Relaxed crystal structures

K3B2As3 (Cmcm), relaxed in HSE06:
{"group": "Cmcm", "cell": {"a": 5.321, "b": 14.783, "c": 11.522}, "sites": [["K", "4c", 0, 0.4219, 0.25], ["K", "8f", 0, 0.6758, 0.0861], ["B", "8f", 0, 0.0359, 0.1021], ["As", "4c", 0, 0.1078, 0.25], ["As", "8f", 0, 0.903, 0.0576]]}

CsB6As5 (C2/m), relaxed in HSE06:
{"group": "C2/m", "cell": {"a": 18.382, "b": 11.058, "c": 5.1, "beta": 98.01}, "sites": [["Cs", "4i", 0.338, 0, 1.0288], ["B", "4i", 0.0001, 0, 0.3352], ["B", "4i", 0.0824, 0, 0.1884], ["B", "8j", 0.0255, 0.129, 0.1601], ["B", "8j", 0.9334, 0.0798, 0.1142], ["As", "4i", 0.1784, 0, 0.4453], ["As", "8j", 0.0552, 0.2796, 0.3831], ["As", "8j", 0.8555, 0.1726, 0.2819]]}

CsB2As4 (I222), relaxed in HSE06:
{"group": "I222", "cell": {"a": 13.487, "b": 13.499, "c": 13.705}, "sites": [["Cs", "4f", 0.3096, 0, 0.5], ["Cs", "4h", 0.5, 0.3364, 0], ["Cs", "4j", 0, 0.5, 0.2914], ["B", "8k", 0.0006, 0.0656, 0.1048], ["B", "8k", 0.1067, 0.0008, 0.0649], ["B", "8k", 0.0655, 0.1054, -0.0008], ["As", "8k", 0.0159, 0.1431, 0.234], ["As", "8k", 0.2297, 0.0129, 0.1531], ["As", "8k", 0.1442, 0.2345, -0.0056], ["As", "8k", 0.1456, 0.0431, 0.3041], ["As", "8k", 0.2728, 0.1868, 0.1113], ["As", "8k", 0.1276, 0.275, 0.1684]]}

Cs4B6Sb11 (C2/m), relaxed in HSE06:
{"group": "C2/m", "cell": {"a": 19.814, "b": 12.55, "c": 16.776, "beta": 133.8}, "sites": [["Cs", "4i", 0.3139, 0, -0.021], ["Cs", "4i", 0.5301, 0, 0.3847], ["Cs", "4i", 0.831, 0, 0.3589], ["Cs", "4f", 0.25, 0.25, 0.5], ["B", "4i", 0.079, 0, 0.1394], ["B", "4i", 0.1121, 0, 0.0653], ["B", "8j", 0.059, 0.1148, 0.0627], ["B", "8j", 0.9723, 0.0706, 0.0604], ["Sb", "4i", 0.1941, 0, 0.3278], ["Sb", "4i", 0.2673, 0, 0.1684], ["Sb", "8j", 0.1376, 0.2701, 0.1426], ["Sb", "8j", 0.9302, 0.1562, 0.1395], ["Sb", "8j", 0.3015, 0.1517, 0.3193], ["Sb", "8j", 0.0438, 0.3357, 0.2033], ["Sb", "4i", 1.0056, 0, 0.3071]]}

Cs4B6Sb11 (F23), relaxed in HSE06:
{"group": "F23", "cell": {"a": 18.339}, "sites": [["Cs", "16e", 0.362, 0.362, 0.362], ["Cs", "16e", 0.6401, 0.6401, 0.6401], ["B", "48h", -0.0001, 0.0484, 0.078], ["Sb", "48h", 0.0001, 0.1173, 0.1795], ["Sb", "16e", 0.1504, 0.1504, 0.1504], ["Sb", "24f", 0.2794, 0, 0]]}

Rb4B6Sb11 (F23), relaxed in HSE06:
{"group": "F23", "cell": {"a": 17.936}, "sites": [["Rb", "16e", 0.3632, 0.3632, 0.3632], ["Rb", "16e", 0.6371, 0.6371, 0.6371], ["B", "48h", -0.0001, 0.0494, 0.0797], ["Sb", "48h", 0, 0.12, 0.1833], ["Sb", "16e", 0.1538, 0.1538, 0.1538], ["Sb", "24f", 0.2857, 0, 0]]}

Cs4B6Bi3Sb8 (F23), relaxed in HSE06:
{"group": "F23", "cell": {"a": 18.393}, "sites": [["Cs", "16e", 0.3584, 0.3584, 0.3584], ["Cs", "16e", 0.6442, 0.6442, 0.6442], ["B", "48h", -0.0001, 0.0483, 0.0779], ["Sb", "48h", -0.0003, 0.1183, 0.1785], ["Sb", "16e", 0.1495, 0.1495, 0.1495], ["Bi", "24f", 0.2836, 0, 0]]}

Cs4B6Bi5Sb6 (F23), relaxed in HSE06:
{"group": "F23", "cell": {"a": 18.432}, "sites": [["Cs", "16e", 0.3623, 0.3623, 0.3623], ["Cs", "16e", 0.6446, 0.6446, 0.6446], ["B", "48h", -0.0001, 0.0482, 0.0778], ["Sb", "48h", -0.0021, 0.1179, 0.1785], ["Bi", "16e", 0.1517, 0.1517, 0.1517], ["Bi", "24f", 0.2831, 0, 0]]}

Cs4B6Bi5Sb6 (R3), relaxed in HSE06:
{"group": "R3", "cell": {"a": 13.461, "c": 29.6}, "sites": [["Cs", "3a", 0, 0, 0.358], ["Cs", "3a", 0, 0, 0.5099], ["Cs", "9b", 0.1603, 0.308, 0.2288], ["Cs", "9b", 0.5117, 0.0703, 0.1056], ["B", "9b", 0.9895, 0.0704, 0.0487], ["B", "9b", 0.1137, 0.1309, 0.014], ["B", "9b", 0.8869, 0.8691, 0.9928], ["B", "9b", 0.011, 0.9302, 0.958], ["Sb", "9b", 0.969, 0.1607, 0.1091], ["Sb", "9b", 0.2713, 0.3054, 0.024], ["Sb", "9b", 0.7346, 0.6923, 0.9833], ["Sb", "9b", 0.033, 0.848, 0.8952], ["Bi", "3a", 0, 0, 0.1678], ["Bi", "9b", 0.1927, 0.3884, 0.948], ["Bi", "9b", 0.1893, 0.3742, 0.1019], ["Bi", "9b", 0.8157, 0.6359, 0.9019]]}

Cs4B6Bi5Sb6 (R3), relaxed in HSE06:
{"group": "R3", "cell": {"a": 12.88, "c": 31.856}, "sites": [["Cs", "3a", 0, 0, 0.494], ["Cs", "3a", 0, 0, 0.6465], ["Cs", "9b", 0.1419, 0.2901, 0.2103], ["Cs", "9b", 0.5571, 0.0649, 0.1148], ["B", "9b", 0.9853, 0.0712, 0.04], ["B", "9b", 0.1156, 0.1384, 0.008], ["B", "9b", 0.8844, 0.8613, 0.9881], ["B", "9b", 0.0147, 0.9288, 0.9558], ["Sb", "9b", 0.9537, 0.1591, 0.0961], ["Sb", "9b", 0.2756, 0.3204, 0.0204], ["Sb", "9b", 0.7245, 0.6766, 0.9783], ["Sb", "9b", 0.0454, 0.8417, 0.8992], ["Bi", "3a", 0, 0, 0.1493], ["Bi", "9b", 0.2043, 0.415, 0.9502], ["Bi", "9b", 0.1742, 0.387, 0.0897], ["Bi", "9b", 0.8137, 0.621, 0.9024]]}

Cs4B6Sb11 (R3), relaxed in HSE06:
{"group": "R3", "cell": {"a": 13.242, "c": 30.031}, "sites": [["Cs", "3a", 0, 0, 0.358], ["Cs", "3a", 0, 0, 0.5108], ["Cs", "9b", 0.1561, 0.3011, 0.2243], ["Cs", "9b", 0.5172, 0.0613, 0.11], ["B", "9b", 0.9885, 0.0709, 0.0474], ["B", "9b", 0.1145, 0.1332, 0.0133], ["B", "9b", 0.8859, 0.8667, 0.9925], ["B", "9b", 0.0119, 0.9297, 0.9582], ["Sb", "9b", 0.9689, 0.1613, 0.1074], ["Sb", "9b", 0.271, 0.3119, 0.0235], ["Sb", "9b", 0.7312, 0.6881, 0.9815], ["Sb", "9b", 0.0349, 0.8436, 0.8976], ["Sb", "3a", 0, 0, 0.1621], ["Sb", "9b", 0.1923, 0.3897, 0.9495], ["Sb", "9b", 0.1864, 0.3718, 0.0994], ["Sb", "9b", 0.8176, 0.6365, 0.9042]]}

Cs4B6Sb11 (R3), relaxed in HSE06:
{"group": "R3", "cell": {"a": 12.891, "c": 31.343}, "sites": [["Cs", "3a", 0, 0, 0.494], ["Cs", "3a", 0, 0, 0.6447], ["Cs", "9b", 0.1445, 0.2891, 0.2149], ["Cs", "9b", 0.5371, 0.0552, 0.1157], ["B", "9b", 0.9859, 0.0713, 0.0431], ["B", "9b", 0.1159, 0.1379, 0.0106], ["B", "9b", 0.8844, 0.862, 0.9905], ["B", "9b", 0.0139, 0.9286, 0.9577], ["Sb", "9b", 0.9592, 0.1597, 0.1007], ["Sb", "9b", 0.2735, 0.3214, 0.0224], ["Sb", "9b", 0.7244, 0.6792, 0.9792], ["Sb", "9b", 0.0419, 0.8386, 0.9009], ["Sb", "3a", 0, 0, 0.1523], ["Sb", "9b", 0.2001, 0.4065, 0.9515], ["Sb", "9b", 0.1777, 0.3771, 0.0938], ["Sb", "9b", 0.815, 0.626, 0.9051]]}
